Relaxed structures: amorphous Si92Ti8 oxynitride with 39% N

A learned potential made each cell by melting and quenching, and set its density. DFT then relaxed only the atoms.

A cell of the glass (N20O30Si28Ti2), relaxed in r2SCAN:
80
Lattice="10.098 0 0 0 10.098 0 0 0 10.098" pbc="T T T"
N 7.666 8.42 0.16
N 5.572 4.126 0.528
Si 5.038 2.494 0.597
O 2.519 4.899 0.95
N 4.681 7.835 0.982
Si 6.391 7.753 1.146
Si 1.917 1.888 1.355
N 3.581 2.109 1.444
O 6.966 6.265 1.441
N 8.85 0.8 1.495
Si 8.282 9.133 1.553
N 5.979 1.74 1.875
Ti 6.639 4.615 2.031
O 1.587 0.47 2.059
O 1.173 3.033 2.241
O 8.034 3.422 2.225
N 9.749 8.624 2.155
Si 7.606 1.874 2.315
Si 1.705 4.557 2.325
O 2.312 7.79 2.3
O 6.93 8.748 2.398
O 0.419 5.537 2.474
Si 3.866 8.232 2.463
O 4.127 9.803 2.581
Si 0.18 0.055 2.66
Si 4.494 1.234 2.652
Ti 0.716 7.263 2.941
O 2.653 4.764 3.615
O 5.804 4.831 3.609
O 7.762 1.187 3.751
O 4.477 7.485 3.751
O 4.288 1.701 4.167
N 0.181 0.296 4.323
O 0.526 7.726 4.657
Si 8.947 1.27 4.837
O 9.451 2.823 4.982
Si 5.856 4.444 5.175
Si 2.843 4.804 5.245
N 2.798 9.073 5.233
O 6.401 2.896 5.321
Si 3.812 7.781 5.251
Si 1.172 9.151 5.27
Si 4.86 2.288 5.556
N 4.254 3.926 5.707
O 3.121 6.332 5.684
O 1.44 4.229 5.882
O 6.797 5.522 5.941
O 5.166 7.927 6.192
N 8.335 0.627 6.266
Si 0.057 3.479 6.295
N 5.116 1.074 6.74
O 0.594 9.45 6.771
Si 6.815 0.836 7.115
N 9.025 4.389 7.224
Si 7.824 5.663 7.238
Si 9.735 0.533 7.284
N 0.38 2.115 7.349
N 7.852 7.368 7.55
Si 6.128 7.877 7.459
O 7.188 2.195 7.911
N 6.611 9.468 7.978
O 2.916 1.686 8.053
Si 4.237 0.752 8.228
Si 8.046 3.456 8.384
Si 1.582 2.457 8.523
N 7.03 4.817 8.529
O 1.661 4.094 8.731
O 4.057 4.67 8.742
Si 8.036 8.795 8.668
N 9.188 0.043 8.841
N 5.381 6.936 8.756
O 3.856 9.302 8.757
Si 5.542 5.188 9.196
O 2.707 6.816 9.311
O 5.076 1.538 9.396
Si 2.681 5.161 9.451
Si 4.046 7.796 9.45
O 8.755 2.783 9.701
Si 9.479 1.336 9.977
N 1.059 1.732 9.982

A cell of the glass (N20O32Si28Ti3), relaxed in r2SCAN:
83
Lattice="10.201 0 0 0 10.201 0 0 0 10.201" pbc="T T T"
O 6.363 8.401 0.143
O 0.919 9.594 0.349
Si 8.376 2.034 0.375
Si 3.484 2.232 0.408
O 9.948 2.206 0.652
N 0.012 7.098 0.731
N 5.177 2.593 0.811
Si 0.86 5.53 1.21
N 2.556 6.023 1.234
O 2.275 2.231 1.529
N 7.079 6.576 1.482
Si 0.08 8.665 1.457
Si 7.145 8.353 1.599
O 7.63 1.628 1.933
N 8.648 9.232 1.903
Si 0.716 2.492 1.952
Si 5.99 2.454 2.287
N 0.68 4.205 2.515
O 6.091 9.132 2.53
O 6.6 3.915 2.662
Si 6.387 5.551 2.701
O 4.774 5.744 2.709
Si 3.317 6.407 2.772
N 0.058 1.145 2.948
O 0.902 8.779 2.865
Si 8.579 0.477 2.956
N 5.075 1.488 3.307
Ti 4.606 9.901 3.258
O 3.596 7.923 3.54
O 2.754 0.291 3.624
Si 1.165 10.189 3.688
O 2.357 5.78 3.905
Si 1.587 4.362 4.035
O 2.62 3.114 4.124
O 6.976 6.049 4.102
N 8.027 0.38 4.63
Ti 3.866 2.03 4.976
N 5.106 9.422 5.058
Si 3.973 8.109 5.225
N 0.658 10.152 5.346
O 9.656 2.437 5.463
O 0.889 4.515 5.501
O 4.472 6.616 5.561
Si 6.407 0.228 5.718
Si 9.408 0.855 5.651
O 8.566 4.765 5.669
Si 7.274 5.698 5.658
N 5.752 1.838 5.808
O 2.986 1.034 6.195
Si 9.77 3.865 6.18
O 7.659 7.168 6.237
O 4.017 3.745 6.301
N 2.731 8.448 6.402
N 6.084 4.867 6.528
Si 1.948 10.024 6.497
Si 4.428 5.379 6.624
Si 5.635 3.18 6.836
N 6.922 9.633 7.221
O 9.151 0.787 7.25
Si 7.349 7.978 7.586
O 9.723 3.748 7.812
N 3.435 6.016 7.919
Si 2.508 7.472 7.865
O 1.466 0.008 8.046
O 0.925 7.141 8.235
Si 8.248 10.123 8.256
N 5.743 2.807 8.396
O 6.394 6.972 8.434
N 8.73 8.483 8.575
O 8.803 5.939 8.917
Si 9.223 4.398 9.224
Si 9.785 7.241 9.178
O 2.942 8.427 9.161
Si 2.145 9.826 9.478
O 8.063 0.784 9.622
O 3.133 3.542 9.679
Si 6.049 3.604 9.763
Ti 3.515 5.286 9.777
O 3.226 0.753 9.942
N 7.868 3.57 10.034
N 5.38 5.256 10.046
O 0.396 4.63 10.118
Si 6.322 6.743 10.062

A cell of the glass (N20O32Si29Ti2), relaxed in r2SCAN:
83
Lattice="10.2236 0 0 0 10.2236 0 0 0 10.2236" pbc="T T T"
N 6.085 0.057 0.035
N 6.174 4.939 0.072
Si 7.492 1.133 0.17
N 3.501 1.7 0.233
Si 3.386 7.955 0.167
O 9.325 6.812 0.401
Si 2.141 0.611 0.548
N 6.592 7.568 0.703
N 3.325 9.532 0.831
Si 4.621 0.515 0.893
O 6.684 2.405 0.866
Si 7.301 3.917 0.916
N 3.809 6.599 0.905
Si 5.392 6.158 1.007
O 8.677 1.147 1.3
O 0.441 3.886 1.444
Si 8.216 7.588 1.361
O 9.039 8.964 1.614
N 1.119 0.74 1.928
Si 9.673 0.162 2.08
O 8.03 4.293 2.277
O 5.346 5.283 2.429
N 4.92 0.798 2.538
O 8.23 6.825 2.8
O 2.523 4.535 2.88
Si 0.996 3.993 3.012
Si 4.093 4.72 3.325
Si 8.551 5.355 3.38
O 10.143 5.068 3.642
O 5.006 8.19 3.641
O 9.809 0.283 3.713
Si 1.134 0.928 3.688
Si 5.488 1.906 3.705
O 4.566 3.228 3.73
O 7.08 2.303 3.799
Ti 4.228 9.865 3.909
N 0.993 2.613 4.229
N 2.313 10.153 4.485
O 4.067 5.75 4.578
N 7.633 4.974 4.77
O 5.081 0.869 4.935
Si 4.75 7.181 4.887
Si 7.529 3.28 5.039
O 0.689 8.288 5.608
O 8.956 2.933 5.725
O 6.058 6.938 5.827
N 3.689 8.119 5.831
Si 2.156 9.017 5.758
Si 0.361 2.879 5.911
O 6.238 3.09 5.985
Si 7.383 6.049 6.084
O 8.692 6.994 6.098
O 1.081 4.203 6.63
Si 9.625 8.186 6.595
O 8.845 9.614 6.624
O 6.592 0.674 7.023
O 0.426 1.651 7.055
Si 5.785 2.063 7.144
O 4.205 1.772 7.467
Si 3.486 7.856 7.539
N 2.335 9.165 7.482
O 7.281 5.353 7.557
O 2.621 6.41 7.597
Si 7.778 10.107 7.74
Si 1.847 4.985 7.895
N 10.134 8.007 8.235
O 7.184 8.736 8.425
N 6.054 3.032 8.514
O 2.996 4.051 8.513
Si 10.193 1.419 8.648
Si 1.204 9.049 8.679
Si 6.998 4.415 8.848
N 8.498 0.948 8.907
N 4.484 8.127 8.937
Ti 4.148 2.779 8.991
N 0.673 5.309 9.155
O 0.488 2.732 9.392
N 0.982 0.271 9.477
Si 0.217 6.882 9.477
Si 6.064 8.626 9.606
N 8.437 4.025 9.835
O 1.68 7.877 9.867
Si 10.129 4.044 10.111

A cell of the glass (N20O30Si27Ti3), relaxed in r2SCAN:
80
Lattice="10.0748 0 0 0 10.0748 0 0 0 10.0748" pbc="T T T"
O 0.395 8.285 0.104
Si 8.86 8.617 0.081
O 9.858 4.193 0.262
O 4.773 9.743 0.622
Si 4.174 1.213 0.671
N 5.346 2.545 0.747
O 3.602 7.324 1.091
Si 3.116 5.772 1.327
O 1.499 5.761 1.421
Si 0.013 5.121 1.578
O 8.875 6.214 1.647
O 8.425 8.676 1.65
O 2.949 1.254 1.734
O 7.943 2.468 1.989
Si 6.321 2.627 2.208
O 0.312 1.626 2.442
O 3.715 5.102 2.676
Si 8.721 7.459 2.721
Si 1.735 0.874 2.776
O 6.109 4.131 2.825
O 1.578 9.303 2.857
Si 9.245 2.665 3.018
N 9.888 4.29 3.111
N 5.753 1.4 3.313
Si 4.837 4.598 3.73
N 0.037 7.117 3.742
O 7.4 7.394 3.702
Si 1.463 8.158 4.097
N 2.39 1.546 4.188
Si 4.219 1.586 4.233
Ti 7.422 0.703 4.314
O 8.843 9.618 4.264
O 8.552 2.189 4.427
Si 9.865 5.492 4.413
N 2.769 7.296 4.604
N 4.439 3.23 4.779
N 5.178 5.701 5.003
N 4.05 0.14 5.165
O 8.377 5.318 5.181
N 1.102 9.298 5.435
Si 2.348 0.423 5.498
Ti 6.986 7.587 5.467
O 0.864 5.295 5.608
Si 3.905 6.728 5.611
N 6.684 9.548 5.568
Si 9.493 9.299 5.769
Si 5.139 9.526 6.215
Ti 5.064 4.133 6.316
O 4.977 7.879 6.265
N 8.725 7.821 6.378
O 6.847 3.609 6.506
Si 7.831 4.852 6.652
O 9.046 0.474 6.759
O 2.477 0.997 7.019
Si 1.537 5.737 7.015
N 3.274 5.77 6.993
O 6.781 6.118 7.266
O 4.891 0.078 7.687
N 9.065 5.061 7.788
Si 9.202 6.89 7.793
N 0.844 7.122 7.859
N 4.58 3.64 8.118
Si 3.357 0.343 8.214
N 1.531 4.4 8.153
Si 9.507 0.752 8.297
Si 3.205 4.626 8.414
O 0.788 9.943 8.376
O 9.671 2.36 8.499
Si 10.058 3.943 8.734
Si 1.324 8.472 8.847
N 2.991 8.831 8.927
Si 6.68 6.506 8.964
N 8.185 7.344 9.151
O 5.466 7.52 9.316
O 8.586 0.006 9.438
O 3.386 1.464 9.354
Si 5.135 3.948 9.742
O 6.41 5.037 9.675
Si 4.228 8.325 10.048
N 3.673 4.869 10.06

A cell of the glass (N20O32Si29Ti2), relaxed in r2SCAN:
83
Lattice="10.2236 0 0 0 10.2236 0 0 0 10.2236" pbc="T T T"
O 9.679 6.929 0.215
O 5.122 0.624 0.282
Si 5.117 4.797 0.301
N 3.479 4.254 0.618
O 1.816 0.906 0.737
N 8.816 1.218 0.729
N 1.983 6.577 1.324
O 5.309 7.729 1.373
O 6.024 4.916 1.666
Si 9.255 7.435 1.727
Si 2.443 4.946 1.827
Si 5.224 0.971 1.852
O 1.007 4.082 1.906
Si 8.304 1.908 2.045
O 6.422 2.239 2.068
O 7.771 7.908 2.079
Si 2.293 0.571 2.226
O 0.204 8.518 2.155
O 2.671 9.207 2.316
O 3.742 1.363 2.431
Si 1.708 7.906 2.426
N 8.436 3.604 2.503
Si 6.713 3.853 2.674
Si 9.897 4.51 2.791
N 9.606 6.175 2.789
Ti 6.079 8.147 2.881
N 5.972 10.065 2.879
N 3.351 5.008 3.262
O 1.151 0.923 3.356
N 8.538 0.971 3.464
O 4.636 7.469 3.895
N 1.799 7.195 4.022
Si 7.113 0.273 4.074
N 5.944 3.922 4.176
Si 10.038 0.896 4.31
Si 0.25 6.395 4.271
Si 3.379 6.493 4.264
N 0.328 4.678 4.416
Si 4.208 4.239 4.521
O 7.485 9.002 4.674
O 6.483 1.276 5.211
O 10.087 2.183 5.291
O 4.164 2.788 5.326
O 9.53 7.22 5.312
O 9.896 9.815 5.287
Si 5.827 2.728 5.453
Si 9.917 3.748 5.644
N 3.846 5.528 5.619
Si 8.82 8.643 5.628
O 8.351 4.204 5.814
N 6.341 6.278 6.84
Si 7.326 4.832 6.9
N 6.224 3.481 6.977
O 0.459 4.102 6.993
N 8.163 8.5 7.179
Ti 4.488 6.112 7.323
O 3.487 7.639 7.4
Si 7.489 7.066 7.912
O 5.652 9.921 7.899
O 3.827 4.266 8.146
O 8.278 5.602 8.071
Si 7.187 9.49 8.229
O 4.499 1.83 8.336
Si 5.178 3.231 8.273
O 7.882 0.683 8.501
Si 0.42 3.71 8.548
N 2.846 0.002 8.594
Si 2.908 8.532 8.635
O 0.202 0.576 8.869
O 9.252 2.957 8.871
Si 4.545 0.319 8.952
N 1.76 2.686 8.967
O 1.58 7.842 9.203
N 6.933 8.063 9.229
Si 1.681 1.021 9.331
N 1.235 5.079 9.297
Si 9.078 1.369 9.365
Si 2.651 4.061 9.365
N 5.045 6.102 9.465
O 4.264 8.652 9.596
O 5.863 3.599 9.685
Si 5.477 7.608 9.995
Si 1.026 6.585 10.08

A cell of the glass (N20O32Si28Ti3), relaxed in r2SCAN:
83
Lattice="10.201 0 0 0 10.201 0 0 0 10.201" pbc="T T T"
Si 1.412 1.196 0.014
N 1.171 3.001 0.145
O 6.805 8.437 0.124
Si 4.344 1.564 0.255
Si 8.636 1.765 0.415
O 10.034 0.847 0.454
Si 9.23 6.599 0.545
O 10.064 5.14 0.571
O 2.811 1.178 0.883
O 3.004 8.513 1.203
O 7.821 6.429 1.252
O 10.158 7.601 1.384
Si 4.576 5.226 1.51
O 5.342 1.673 1.596
O 3.268 4.293 1.734
O 8.209 2.559 1.796
Ti 1.497 4.166 1.883
N 6.047 4.664 2.181
O 4.367 6.636 2.272
O 5.053 9.305 2.306
Si 3.943 8.169 2.496
Si 7.157 5.935 2.615
Si 7.291 3.549 2.748
Si 5.593 0.545 2.771
Si 0.418 7.474 2.954
N 1.303 5.991 3.094
N 7.2 10.187 3.182
O 8.212 4.853 3.252
O 1.316 8.772 3.348
O 6.664 7.264 3.412
N 1.512 3.474 3.688
Si 7.564 8.594 3.761
N 9.179 7.868 3.92
O 4.68 1.156 3.973
N 6.972 2.645 4.131
O 3.63 8.28 4.095
N 10.041 1.054 4.267
Si 1.951 5.05 4.36
Ti 8.078 1.111 4.519
Si 1.035 2.2 4.751
O 3.575 5.074 4.783
Ti 1.011 9.842 4.797
N 2.284 1.053 5.227
Si 3.989 1.07 5.449
N 7.577 8.984 5.468
Si 9.07 8.119 5.637
Si 6.168 2.788 5.661
Si 4.016 8.383 5.658
O 6.05 4.491 5.793
O 1.32 5.289 5.853
Si 4.691 5.389 5.916
O 4.833 7.008 6.024
O 0.322 2.908 6.06
N 4.836 9.817 6.085
N 7.049 1.36 6.213
O 0.025 9.106 6.183
N 4.547 2.489 6.313
O 2.544 8.536 6.402
O 9.068 6.77 6.534
Si 6.547 9.928 6.536
Si 1.022 4.085 6.91
O 2.321 3.376 7.556
O 4.228 5.084 7.558
Si 3.912 3.19 7.822
Si 9.854 6.463 7.925
Si 2.136 8.464 8.02
N 0.08 4.793 8.134
O 0.989 7.341 8.095
N 6.927 9.259 8.068
O 6.141 6.634 8.419
Si 4.571 6.371 8.753
N 3.57 7.785 8.793
Si 7.233 7.735 8.896
N 8.782 6.992 9.144
N 2.026 9.86 9.141
N 4.402 2.723 9.289
O 8.825 2.975 9.529
Si 10.145 3.922 9.615
Si 6.432 9.876 9.621
N 4.788 10.195 9.846
Si 3.439 9.138 9.95
O 7.41 0.852 10.132
O 4.545 5.578 10.131
